Relaxed structures: PdN2

In PdN2, one Pd atom in 8 was replaced by Ag, In or Sb. All runs used one cell of 24 atoms, in which the atoms and the lattice relaxed.

PdN2 (Pa-3), relaxed in N12 (VASP):
{"group": "Pa-3", "cell": {"a": 5.068}, "sites": [["N", "8c", 0.0677, 0.5677, 0.9323], ["Pd", "4a", 0, 0, 0]]}

PdN2 (Pa-3), relaxed in r2SCAN+rVV10 (our DFT code):
{"group": "Pa-3", "cell": {"a": 5.002}, "sites": [["N", "8c", 0.0703, 0.5703, 0.9297], ["Pd", "4a", 0, 0, 0]]}

Ag substituting for Pd in PdN2 (Pa-3), 1 in 8, relaxed in r2SCAN (our DFT code):
{"group": "R-3", "cell": {"a": 7.187, "c": 17.549}, "sites": [["Ag", "3a", 0, 0, 0], ["N", "6c", 0, 0, 0.2153], ["N", "6c", 0, 0, 0.2843], ["N", "18f", 0.036, 0.5919, 0.7409], ["N", "18f", 0.0496, 0.5917, 0.2374], ["Pd", "3b", 0, 0, 0.5], ["Pd", "9d", 0, 0.5, 0.5], ["Pd", "9e", 0, 0.5, 0]]}

Ag substituting for Pd in PdN2 (Pa-3), 1 in 8, relaxed in PBEsol (our DFT code):
{"group": "R-3", "cell": {"a": 7.034, "c": 17.207}, "sites": [["Ag", "3a", 0, 0, 0], ["N", "6c", 0, 0, 0.2137], ["N", "6c", 0, 0, 0.2859], ["N", "18f", 0.0389, 0.5959, 0.7402], ["N", "18f", 0.0512, 0.5963, 0.2372], ["Pd", "3b", 0, 0, 0.5], ["Pd", "9d", 0, 0.5, 0.5], ["Pd", "9e", 0, 0.5, 0]]}

Ag substituting for Pd in PdN2 (Pa-3), 1 in 8, relaxed in N12 (VASP):
{"group": "R-3", "cell": {"a": 7.215, "c": 17.632}, "sites": [["Ag", "3a", 0, 0, 0], ["N", "6c", 0, 0, 0.216], ["N", "6c", 0, 0, 0.2835], ["N", "18f", 0.0351, 0.5905, 0.7412], ["N", "18f", 0.0495, 0.5897, 0.2375], ["Pd", "3b", 0, 0, 0.5], ["Pd", "9d", 0, 0.5, 0.5], ["Pd", "9e", 0, 0.5, 0]]}

Ag substituting for Pd in PdN2 (Pa-3), 1 in 8, relaxed in r2SCAN+rVV10 (our DFT code):
{"group": "R-3", "cell": {"a": 7.127, "c": 17.422}, "sites": [["Ag", "3a", 0, 0, 0], ["N", "6c", 0, 0, 0.2148], ["N", "6c", 0, 0, 0.2848], ["N", "18f", 0.0371, 0.5931, 0.7407], ["N", "18f", 0.05, 0.5933, 0.2374], ["Pd", "3b", 0, 0, 0.5], ["Pd", "9d", 0, 0.5, 0.5], ["Pd", "9e", 0, 0.5, 0]]}

In substituting for Pd in PdN2 (Pa-3), 1 in 8, relaxed in r2SCAN (our DFT code):
{"group": "R-3", "cell": {"a": 7.115, "c": 17.34}, "sites": [["In", "3a", 0, 0, 0], ["N", "6c", 0, 0, 0.2143], ["N", "6c", 0, 0, 0.2851], ["N", "18f", 0.0402, 0.5941, 0.7399], ["N", "18f", 0.0544, 0.5972, 0.2365], ["Pd", "3b", 0, 0, 0.5], ["Pd", "9d", 0, 0.5, 0.5], ["Pd", "9e", 0, 0.5, 0]]}

In substituting for Pd in PdN2 (Pa-3), 1 in 8, relaxed in PBEsol (our DFT code):
{"group": "R-3", "cell": {"a": 6.958, "c": 17.047}, "sites": [["In", "3a", 0, 0, 0], ["N", "6c", 0, 0, 0.2123], ["N", "6c", 0, 0, 0.2872], ["N", "18f", 0.0407, 0.5997, 0.7398], ["N", "18f", 0.0562, 0.6019, 0.2361], ["Pd", "3b", 0, 0, 0.5], ["Pd", "9d", 0, 0.5, 0.5], ["Pd", "9e", 0, 0.5, 0]]}

In substituting for Pd in PdN2 (Pa-3), 1 in 8, relaxed in N12 (VASP):
{"group": "R-3", "cell": {"a": 7.224, "c": 17.473}, "sites": [["In", "3a", 0, 0, 0], ["N", "6c", 0, 0, 0.2154], ["N", "6c", 0, 0, 0.2835], ["N", "18f", 0.0349, 0.5896, 0.7411], ["N", "18f", 0.0535, 0.5932, 0.2366], ["Pd", "3b", 0, 0, 0.5], ["Pd", "9d", 0, 0.5, 0.5], ["Pd", "9e", 0, 0.5, 0]]}

In substituting for Pd in PdN2 (Pa-3), 1 in 8, relaxed in r2SCAN+rVV10 (our DFT code):
{"group": "R-3", "cell": {"a": 7.049, "c": 17.23}, "sites": [["In", "3a", 0, 0, 0], ["N", "6c", 0, 0, 0.2137], ["N", "6c", 0, 0, 0.2857], ["N", "18f", 0.0409, 0.5959, 0.7397], ["N", "18f", 0.055, 0.5988, 0.2363], ["Pd", "3b", 0, 0, 0.5], ["Pd", "9d", 0, 0.5, 0.5], ["Pd", "9e", 0, 0.5, 0]]}

Sb substituting for Pd in PdN2 (Pa-3), 1 in 8, relaxed in r2SCAN (our DFT code) (doubtful):
{"group": "R-3", "cell": {"a": 7.03, "c": 17.082}, "sites": [["N", "6c", 0, 0, 0.2135], ["N", "6c", 0, 0, 0.2861], ["N", "18f", 0.0434, 0.5985, 0.7387], ["N", "18f", 0.0543, 0.6036, 0.2364], ["Pd", "3b", 0, 0, 0.5], ["Pd", "9d", 0, 0.5, 0.5], ["Pd", "9e", 0, 0.5, 0], ["Sb", "3a", 0, 0, 0]]}

Sb substituting for Pd in PdN2 (Pa-3), 1 in 8, relaxed in PBEsol (our DFT code):
{"group": "R-3", "cell": {"a": 6.924, "c": 16.894}, "sites": [["N", "6c", 0, 0, 0.2121], ["N", "6c", 0, 0, 0.2876], ["N", "18f", 0.0441, 0.6025, 0.7387], ["N", "18f", 0.0558, 0.6068, 0.2361], ["Pd", "3b", 0, 0, 0.5], ["Pd", "9d", 0, 0.5, 0.5], ["Pd", "9e", 0, 0.5, 0], ["Sb", "3a", 0, 0, 0]]}

Sb substituting for Pd in PdN2 (Pa-3), 1 in 8, relaxed in N12 (VASP):
{"group": "R-3", "cell": {"a": 7.185, "c": 17.265}, "sites": [["N", "6c", 0, 0, 0.2147], ["N", "6c", 0, 0, 0.2838], ["N", "18f", 0.0355, 0.5909, 0.7403], ["N", "18f", 0.0548, 0.5964, 0.2367], ["Pd", "3b", 0, 0, 0.5], ["Pd", "9d", 0, 0.5, 0.5], ["Pd", "9e", 0, 0.5, 0], ["Sb", "3a", 0, 0, 0]]}

Sb substituting for Pd in PdN2 (Pa-3), 1 in 8, relaxed in r2SCAN+rVV10 (our DFT code):
{"group": "R-3", "cell": {"a": 6.974, "c": 16.969}, "sites": [["N", "6c", 0, 0, 0.213], ["N", "6c", 0, 0, 0.2867], ["N", "18f", 0.0451, 0.6007, 0.7383], ["N", "18f", 0.0547, 0.6054, 0.2363], ["Pd", "3b", 0, 0, 0.5], ["Pd", "9d", 0, 0.5, 0.5], ["Pd", "9e", 0, 0.5, 0], ["Sb", "3a", 0, 0, 0]]}
